Relaxed structures: Fm-3m NaBr(100) on Fm-3m SrS(100)

1 cell of NaBr(100) on 1 of SrS(100), with [01-1] along [011]; the film is strained by +2.3% and +2.3% in the plane and −0.7% along its normal. The learned potential PET-MAD placed the film on the substrate, for up to three pairs of terminations. DFT then relaxed up to 6 Å on each side of the interface, with the rest of the substrate held and the rest of the film rigid, and the same atoms of each slab alone.

The interface (7 Br, 7 Na, 6 S and 6 Sr atoms), relaxed in r2SCAN+rVV10:
26
Lattice="4.2603 0 0 0 4.2603 0 0 0 50.4" pbc="T T F"
S 0.004 0.003 7.388
Sr 2.134 2.133 7.434
Sr 0.005 0.004 10.376
S 2.133 2.134 10.391
S 0 0 13.398
Sr 2.13 2.13 13.398
Sr 0 0 16.41
S 2.13 2.13 16.41
Sr 2.131 2.126 19.426
S 0.001 4.256 19.41
S 2.131 2.123 22.438
Sr 0.001 4.254 22.389
Na 2.132 2.12 25.312
Br 0.002 4.25 25.478
Br 2.134 2.116 28.322
Na 0.005 4.247 28.376
Na 2.134 2.113 31.272
Br 0.004 4.243 31.272
Br 2.134 2.113 34.197
Na 0.004 4.243 34.197
Na 2.134 2.113 37.122
Br 0.004 4.243 37.122
Br 2.132 2.109 40.034
Na 0.014 4.247 40.07
Na 2.137 2.11 42.911
Br 0.005 4.238 43.031

The strained slab of Fm-3m NaBr(100) alone (7 Br and 7 Na atoms), relaxed in r2SCAN+rVV10:
14
Lattice="4.2603 0 0 0 4.2603 0 0 0 30.72" pbc="T T F"
Br 0.008 4.229 6.525
Na 2.14 2.099 6.645
Br 2.135 2.1 9.525
Na 0.006 4.23 9.489
Na 2.136 2.103 12.436
Br 0.006 4.233 12.436
Br 2.136 2.103 15.361
Na 0.006 4.233 15.361
Na 2.136 2.103 18.285
Br 0.006 4.233 18.285
Br 2.134 2.099 21.197
Na 0.016 4.236 21.234
Na 2.139 2.1 24.075
Br 0.006 4.228 24.195
